Relaxed crystal structures

LaPtAu (Pmma), relaxed in r2SCAN:
{"group": "Pmma", "cell": {"a": 13.375, "b": 3.954, "c": 7.764}, "sites": [["La", "2e", 0.25, 0, 0.1849], ["La", "4i", 0.0558, 0, 0.7548], ["Pt", "2e", 0.25, 0, 0.5646], ["Pt", "4j", 0.0934, 0.5, 0.0713], ["Au", "2f", 0.25, 0.5, 0.8248], ["Au", "4j", 0.1098, 0.5, 0.4378]]}

TaPtGa (F-43m), relaxed in r2SCAN:
{"group": "F-43m", "cell": {"a": 6.016}, "sites": [["Ta", "4a", 0, 0, 0], ["Ga", "4b", 0.5, 0.5, 0.5], ["Pt", "4c", 0.25, 0.25, 0.25]]}

NbPtIn (F-43m), relaxed in r2SCAN:
{"group": "F-43m", "cell": {"a": 6.237}, "sites": [["Nb", "4a", 0, 0, 0], ["In", "4b", 0.5, 0.5, 0.5], ["Pt", "4c", 0.25, 0.25, 0.25]]}

VPtAl (F-43m), relaxed in r2SCAN:
{"group": "F-43m", "cell": {"a": 5.852}, "sites": [["V", "4a", 0, 0, 0], ["Al", "4b", 0.5, 0.5, 0.5], ["Pt", "4c", 0.25, 0.25, 0.25]]}
